Relaxed surfaces of Sm3ReO8 (P21/c)

Miller indices refer to the conventional cell with roughly a = 7.4 Å, b = 6.1 Å, c = 14.8 Å, beta = 111.0°. A slab's termination, or an adsorbate's site, needn't be the most stable one. Unless it was free, the lattice is the bulk crystal's, which may come from another functional.

A (001) slab (32 O, 4 Re and 12 Sm atoms), relaxed in r2SCAN:
48
Lattice="6.1 0 0 0 7.3412 0 0 0 29.6627" pbc="T T F"
O 4.657 3.421 7.738
O 3.896 6.115 8.352
Sm 4.827 1.265 8.81
O 0.188 5.18 9.015
Re 4.608 4.618 9.062
O 2.878 3.973 9.597
O 0.348 0.524 10.036
O 3.25 0.808 10.161
O 5.333 3.074 10.209
Sm 2.004 6.153 10.236
Sm 1.614 2.369 10.81
O 4.39 5.545 10.904
O 1.236 4.602 11.948
Sm 4.607 0.321 12.127
Sm 4.926 3.831 12.43
O 3.227 2.282 12.497
O 2.105 7.004 12.482
O 0.144 1.907 12.62
O 3.365 5.096 13.584
Re 1.562 5.461 13.601
O 5.87 6.032 13.556
Sm 1.786 1.463 14.091
O 1.235 3.97 14.53
O 4.232 0.751 14.587
O 4.865 3.371 15.132
O 1.868 6.59 15.076
Sm 4.314 5.879 15.572
O 0.23 1.309 16.106
Re 4.538 1.88 16.062
O 2.736 2.245 16.079
O 5.956 5.434 17.042
O 3.995 0.337 17.18
Sm 1.174 3.51 17.233
O 2.873 5.059 17.166
Sm 1.493 7.02 17.535
O 4.864 2.74 17.714
O 1.71 1.796 18.759
Sm 4.487 4.972 18.853
Sm 4.096 1.188 19.426
O 0.767 4.267 19.454
O 2.85 6.534 19.502
O 5.752 6.817 19.627
O 3.222 3.368 20.066
O 5.912 2.161 20.648
Re 1.492 2.723 20.601
Sm 1.273 6.077 20.853
O 2.204 1.226 21.31
O 1.443 3.92 21.925

A (100) slab (64 O, 8 Re and 24 Sm atoms), relaxed in r2SCAN:
96
Lattice="6.1 0 0 0 14.6875 0 0 0 29.5688" pbc="T T F"
O 1.219 1.523 7.812
O 1.831 8.866 7.812
O 2.223 6.119 8.245
O 0.827 13.463 8.245
O 5.917 7.217 8.55
O 3.233 14.561 8.55
Sm 1.753 3.676 8.776
Sm 1.297 11.02 8.776
Re 1.524 0.222 8.994
Re 1.526 7.566 8.994
O 6.099 4.158 9.867
O 3.051 11.501 9.867
O 6.079 0.668 10.02
O 3.071 8.012 10.02
O 2.395 1.876 10.071
O 0.655 9.22 10.071
O 3.184 4.479 10.28
Sm 4.773 6.157 10.28
O 5.966 11.823 10.28
Sm 4.377 13.5 10.28
O 1.022 6.646 10.719
O 2.028 13.99 10.719
Sm 4.602 2.61 10.805
Sm 4.549 9.954 10.805
O 4.256 0.476 12.003
O 4.894 7.82 12.003
Sm 1.578 4.664 12.074
Sm 1.472 12.008 12.074
Sm 1.757 1.114 12.238
Sm 1.293 8.457 12.238
O 0.208 2.747 12.366
O 2.842 10.09 12.366
O 5.154 5.259 12.486
O 3.996 12.602 12.486
O 3.209 2.979 12.653
O 5.941 10.322 12.653
O 2.832 6.551 13.064
O 0.218 13.895 13.064
Re 4.64 6.846 13.573
Re 4.51 14.189 13.573
O 0.342 6.98 13.861
O 2.708 14.324 13.861
Sm 4.95 3.455 14.072
Sm 4.2 10.799 14.072
O 4.874 0.914 14.598
O 1.294 4.342 14.583
O 4.276 8.258 14.598
O 1.756 11.686 14.583
O 1.226 1.704 14.971
O 4.344 5.619 14.985
O 1.824 9.048 14.971
O 4.806 12.963 14.985
Sm 1.9 6.507 15.496
Sm 1.15 13.851 15.496
O 3.392 2.981 15.708
O 5.758 10.325 15.708
Re 1.59 3.116 15.996
Re 1.46 10.46 15.996
O 5.882 3.41 16.505
O 3.268 10.754 16.505
O 0.159 6.983 16.916
O 2.891 14.327 16.916
O 2.104 4.703 17.083
O 0.946 12.047 17.083
O 3.258 7.215 17.203
O 5.892 14.559 17.203
Sm 4.343 1.504 17.33
Sm 4.807 8.848 17.33
Sm 4.628 5.298 17.494
Sm 4.522 12.641 17.494
O 1.844 2.141 17.566
O 1.206 9.485 17.566
Sm 1.499 0.008 18.764
O 4.072 3.316 18.85
Sm 1.552 7.351 18.764
O 5.078 10.659 18.85
Sm 1.723 3.805 19.289
O 0.134 5.482 19.289
Sm 1.327 11.149 19.289
O 2.916 12.826 19.289
O 3.705 0.742 19.498
O 0.021 1.95 19.549
O 5.445 8.086 19.498
O 3.029 9.294 19.549
O 3.049 5.804 19.702
O 0.001 13.148 19.702
Re 4.576 2.396 20.575
Re 4.574 9.74 20.575
Sm 4.803 6.285 20.793
Sm 4.347 13.629 20.793
O 2.867 2.745 21.019
O 0.183 10.088 21.019
O 5.273 3.843 21.323
O 3.877 11.186 21.323
O 4.881 1.095 21.756
O 4.269 8.439 21.756

A (10-2) slab (64 O, 8 Re and 24 Sm atoms), relaxed in r2SCAN:
96
Lattice="6.1 0 0 0 16.6583 0 0 0 26.8269" pbc="T T F"
O 2.836 6.578 7.928
O 0.214 14.907 7.928
O 0.183 5.946 8.044
O 2.867 14.275 8.044
O 4.192 4.478 8.16
O 4.924 8.032 8.194
O 4.958 12.808 8.16
O 4.226 16.361 8.194
O 2.237 2.077 8.31
O 0.813 10.406 8.31
Re 4.535 6.254 8.476
Re 4.615 14.583 8.476
Sm 1.783 4.244 8.849
Sm 1.267 12.573 8.849
Sm 1.228 8.233 8.863
Sm 1.822 16.563 8.863
Sm 4.435 2.076 9.29
Sm 4.715 10.405 9.29
O 0.145 0.693 10.16
O 0.095 3.501 10.158
O 4.448 6.238 10.225
O 2.905 9.022 10.16
O 2.955 11.83 10.158
O 4.702 14.568 10.225
O 3.155 0.649 10.609
O 3.105 3.508 10.587
O 5.995 8.978 10.609
O 6.045 11.837 10.587
O 1.648 6.25 10.73
O 1.402 14.579 10.73
Sm 1.485 2.092 11.561
Sm 1.565 10.421 11.561
Sm 4.812 4.356 11.828
Sm 4.238 8.133 11.831
Sm 4.338 12.686 11.828
Sm 4.912 16.462 11.831
O 5.074 2.083 12.337
O 4.076 10.412 12.337
Re 1.468 6.231 12.499
O 5.75 6.473 12.455
Re 1.582 14.561 12.499
O 3.4 14.802 12.455
O 1.162 4.379 12.618
O 1.888 12.708 12.618
O 1.803 8.085 12.696
O 1.247 16.414 12.696
O 3.245 5.974 13.004
O 5.905 14.303 13.004
O 2.855 2.36 13.823
O 0.195 10.689 13.823
O 4.297 0.249 14.131
O 4.853 8.578 14.131
O 4.938 3.955 14.208
O 4.213 12.284 14.208
Re 4.632 2.102 14.327
Re 4.518 10.431 14.327
O 0.35 1.861 14.372
O 2.7 10.19 14.372
O 1.026 6.251 14.49
O 2.024 14.58 14.49
Sm 1.862 0.201 14.996
Sm 1.288 3.977 14.999
Sm 1.188 8.53 14.996
Sm 1.762 12.306 14.999
Sm 4.615 6.241 15.266
Sm 4.535 14.571 15.266
O 4.452 2.083 16.097
O 4.698 10.413 16.097
O 2.995 4.826 16.24
O 2.945 7.685 16.218
O 0.055 13.155 16.24
O 0.105 16.014 16.218
O 1.652 2.095 16.602
O 1.398 10.424 16.602
O 6.005 4.833 16.668
O 5.955 7.641 16.667
O 3.145 13.162 16.668
O 3.195 15.97 16.667
Sm 1.665 6.258 17.537
Sm 1.385 14.587 17.537
Sm 4.872 0.1 17.964
Sm 4.317 4.09 17.978
Sm 4.278 8.429 17.964
Sm 4.833 12.419 17.978
Re 1.565 2.08 18.351
Re 1.485 10.409 18.351
O 3.863 6.257 18.517
O 5.287 14.586 18.517
O 1.176 0.302 18.633
O 1.874 8.631 18.633
O 1.908 3.855 18.666
O 1.142 12.184 18.666
O 5.917 2.388 18.782
O 3.233 10.717 18.782
O 3.264 1.756 18.899
O 5.886 10.085 18.899

A (10-1) slab (64 O, 8 Re and 24 Sm atoms), relaxed in r2SCAN:
96
Lattice="6.1 0 0 0 13.8823 0 0 0 30.869" pbc="T T F"
Sm 1.648 4.491 8.044
O 2.283 2.359 8.12
O 2.323 6.787 8.564
O 5.733 4.425 8.73
O 4.217 0.181 9.003
Sm 4.378 2.638 9.22
O 5.935 7.592 9.18
O 1.869 9.383 9.388
O 0.2 12.678 9.462
Sm 1.79 0.626 9.635
O 2.988 4.438 9.757
Re 1.488 7.729 9.84
O 2.796 12.264 9.902
Re 4.583 12.593 10.069
Sm 4.67 5.943 10.293
O 4.874 10.848 10.418
O 0.16 1.934 10.465
O 0.924 6.037 10.881
O 3.112 1.945 10.979
O 3.006 7.584 11.038
Sm 1.216 10.926 11.128
Sm 1.466 3.733 11.407
O 0.621 8.627 11.509
O 5.061 4.026 11.735
O 4.722 13.283 11.666
O 1.321 13.581 12.153
Sm 4.934 1.747 12.399
Sm 4.508 9.059 12.464
O 4.885 6.513 12.629
O 2.863 10.78 12.712
O 2.846 4.901 13.002
O 5.975 10.922 13.049
Sm 1.297 6.959 13.059
O 1.214 2.158 13.224
Re 4.645 4.916 13.529
O 3.371 0.523 13.566
O 0.381 4.773 13.666
Re 1.568 0.354 13.789
Sm 4.316 12.221 13.87
O 2.867 8.293 13.981
O 4.351 3.167 14.192
O 5.871 0.338 14.335
O 5.957 8.394 14.288
Sm 1.464 10.109 14.582
O 1.86 12.611 14.646
Sm 1.835 3.563 15.1
O 4.399 5.657 15.125
O 4.071 10.437 15.335
O 2.029 1.22 15.534
O 1.701 6.001 15.744
Sm 4.265 8.094 15.769
O 4.24 12.929 16.223
Sm 4.636 1.548 16.287
O 0.229 11.319 16.534
O 0.143 3.263 16.581
O 1.749 8.491 16.677
O 3.233 3.364 16.888
Sm 1.784 13.319 16.999
Re 4.532 11.304 17.08
O 5.719 6.884 17.203
Re 1.455 6.741 17.34
O 2.729 11.135 17.303
O 4.886 9.499 17.645
O 0.125 0.735 17.82
Sm 4.803 4.698 17.81
O 3.254 6.757 17.867
O 3.237 0.878 18.157
O 1.215 5.144 18.24
Sm 1.592 2.598 18.405
Sm 1.166 9.91 18.47
O 4.779 11.959 18.716
O 1.039 7.631 19.134
O 1.378 12.257 19.203
O 5.479 3.03 19.36
Sm 4.634 7.924 19.462
Sm 4.884 0.731 19.741
O 3.094 4.074 19.831
O 2.989 9.712 19.89
O 5.176 5.62 19.988
O 5.94 9.723 20.404
O 1.226 0.809 20.451
Sm 1.43 5.714 20.576
Re 1.517 12.947 20.8
Re 4.612 3.928 21.029
O 3.304 13.275 20.967
O 3.112 7.219 21.112
Sm 4.31 11.031 21.234
O 5.9 12.861 21.407
O 4.231 2.275 21.481
Sm 1.722 9.019 21.649
O 0.165 4.066 21.689
O 1.883 11.476 21.866
O 0.367 7.232 22.139
O 3.777 4.87 22.305
O 3.817 9.298 22.749
Sm 4.452 7.167 22.825
